Relaxed surfaces of Sr10P6O26Ag (P-3)

Miller indices refer to the conventional cell with roughly a = 9.8 Å, c = 7.3 Å. A slab's termination, or an adsorbate's site, needn't be the most stable one. Unless it was free, the lattice is the bulk crystal's, which may come from another functional.

A (0001) slab (1 Ag, 26 O, 6 P and 10 Sr atoms, net moment 1 μB), relaxed in r2SCAN with the first 9 atoms held:
43
Lattice="9.7777 0 0 -4.8779 8.5087 0 0 0 22.7146" pbc="T T F"
O 2.794 6.285 9.544
O -0.853 2.98 9.55
O -1.866 7.792 9.573
Ag 0.014 0.01 10.109
Sr 4.92 2.834 10.092
Sr 0.007 5.696 10.125
O 6.793 0.738 10.645
O 2.133 2.245 10.674
O 5.78 5.549 10.667
Sr 0.007 5.671 6.65
O -0.667 3.104 7.03
O 2.585 6.361 7.025
O -1.891 7.571 7.053
O 0.027 0.043 8.156
O 3.842 1.213 8.196
O 6.836 2.715 8.184
P -1.575 3.393 8.246
O 4.027 4.566 8.193
P 2.774 5.438 8.249
Sr 7.27 0.143 8.263
Sr 1.42 2.136 8.278
O 1.468 4.577 8.31
O -1.696 4.954 8.293
Sr 6.017 6.242 8.286
O 0.243 7.505 8.285
P -1.159 8.201 8.258
O 4.684 1.024 11.933
Sr -1.09 2.287 11.931
O 6.623 3.575 11.924
O 3.459 3.952 11.909
Sr 3.508 6.392 11.939
P 6.087 0.327 11.959
P 2.153 3.091 11.969
O 0.899 3.962 12.026
P 6.502 5.137 11.971
O -1.908 5.813 12.033
O 1.085 7.316 12.02
Sr -2.343 8.385 11.955
O 4.901 8.486 12.061
O 6.819 0.957 13.164
O 2.343 2.167 13.192
O 5.595 5.426 13.187
Sr 4.919 2.857 13.568

A (0001) slab with H added as an adsorbate (1 Ag, 1 H, 26 O, 6 P and 10 Sr atoms), relaxed in r2SCAN with the first 17 atoms held:
44
Lattice="9.7777 0 0 -4.8779 8.5087 0 0 0 22.7146" pbc="T T F"
Sr 0.007 5.671 6.648
O -0.667 3.104 7.028
O 2.585 6.361 7.023
O -1.891 7.571 7.052
O 0.027 0.043 8.155
O 3.842 1.213 8.195
O 6.836 2.715 8.182
P -1.575 3.393 8.244
O 4.027 4.566 8.191
P 2.774 5.438 8.247
Sr 7.27 0.143 8.261
Sr 1.42 2.136 8.277
O 1.468 4.577 8.308
O -1.696 4.954 8.291
Sr 6.017 6.242 8.284
O 0.243 7.505 8.283
P -1.159 8.201 8.257
O -0.81 3.009 9.543
O 2.755 6.301 9.543
O -1.866 7.725 9.556
Sr 4.853 2.836 9.771
Ag 0.08 0.113 10.178
Sr 0.04 5.641 10.26
O 2.205 2.113 10.617
O 6.998 0.733 10.688
O 5.644 5.759 10.706
O 4.725 1.06 11.695
O 6.454 3.591 11.663
Sr -1.242 2.38 11.839
O 3.368 3.949 11.845
Sr -2.194 8.28 11.83
P 6.108 0.374 11.902
P 2.14 2.992 11.888
P 6.405 5.132 11.897
Sr 3.523 6.439 11.885
O 0.842 3.798 11.952
O -1.951 5.702 11.979
O 1.064 7.361 12.006
O 0.053 0.067 12.325
H 0.536 0.681 12.895
O 2.334 2.058 13.114
O 6.706 1.035 13.165
O 5.573 5.332 13.18
Sr 4.874 2.845 13.432

A (0001) slab with H added as an adsorbate (1 Ag, 1 H, 26 O, 6 P and 10 Sr atoms), relaxed in r2SCAN with the first 17 atoms held:
44
Lattice="9.7777 0 0 -4.8779 8.5087 0 0 0 22.7146" pbc="T T F"
Sr 0.007 5.671 6.648
O -0.667 3.104 7.028
O 2.585 6.361 7.023
O -1.891 7.571 7.052
O 0.027 0.043 8.155
O 3.842 1.213 8.195
O 6.836 2.715 8.182
P -1.575 3.393 8.244
O 4.027 4.566 8.191
P 2.774 5.438 8.247
Sr 7.27 0.143 8.261
Sr 1.42 2.136 8.277
O 1.468 4.577 8.308
O -1.696 4.954 8.291
Sr 6.017 6.242 8.284
O 0.243 7.505 8.283
P -1.159 8.201 8.257
O -0.799 3.013 9.535
O 2.754 6.311 9.534
O -1.858 7.745 9.572
Sr 4.945 2.781 9.768
Ag 9.67 0.024 10.177
Sr 0.022 5.742 10.262
O 6.877 0.874 10.598
O 2.001 2.033 10.71
O 5.683 5.744 10.71
O 3.501 3.811 11.647
O 6.546 3.6 11.687
O 4.716 0.959 11.842
Sr -1.104 2.457 11.812
Sr 3.487 6.225 11.849
P 6.159 0.375 11.875
P 2.184 3.014 11.89
P 6.439 5.137 11.915
O 1.237 7.356 11.939
Sr -2.397 8.358 11.892
O 0.993 3.979 11.971
O -1.943 5.762 12.028
O 4.812 8.507 12.322
H 8.913 0.143 12.881
O 6.876 1.013 13.097
O 2.42 2.197 13.178
O 5.565 5.304 13.179
Sr 4.927 2.818 13.427

A (0001) slab (1 Ag, 26 O, 6 P and 10 Sr atoms, net moment 1 μB), relaxed in r2SCAN with the first 17 atoms held:
43
Lattice="9.7777 0 0 -4.8779 8.5087 0 0 0 22.7146" pbc="T T F"
Sr 0.007 5.671 6.648
O -0.667 3.104 7.028
O 2.585 6.361 7.023
O -1.891 7.571 7.052
O 0.027 0.043 8.155
O 3.842 1.213 8.195
O 6.836 2.715 8.182
P -1.575 3.393 8.244
O 4.027 4.566 8.191
P 2.774 5.438 8.247
Sr 7.27 0.143 8.261
Sr 1.42 2.136 8.277
O 1.468 4.577 8.308
O -1.696 4.954 8.291
Sr 6.017 6.242 8.284
O 0.243 7.505 8.283
P -1.159 8.201 8.257
O -0.804 2.973 9.528
O 2.776 6.332 9.52
O -1.899 7.749 9.548
Sr 4.919 2.839 9.803
Ag 0.011 0.007 10.112
Sr 0.007 5.69 10.31
O 6.928 0.815 10.618
O 2.112 2.096 10.648
O 5.654 5.629 10.637
O 4.703 1.037 11.726
O 6.597 3.592 11.728
O 3.449 3.921 11.706
P 6.11 0.385 11.862
Sr -1.106 2.282 11.894
P 2.179 3.04 11.876
P 6.439 5.134 11.879
Sr 3.511 6.383 11.904
O 1.122 7.368 11.938
Sr -2.342 8.393 11.918
O 0.916 3.905 11.956
O -1.974 5.823 11.964
O 4.896 8.482 12.073
O 6.749 1.02 13.118
O 2.42 2.187 13.142
O 5.565 5.347 13.137
Sr 4.916 2.853 13.417
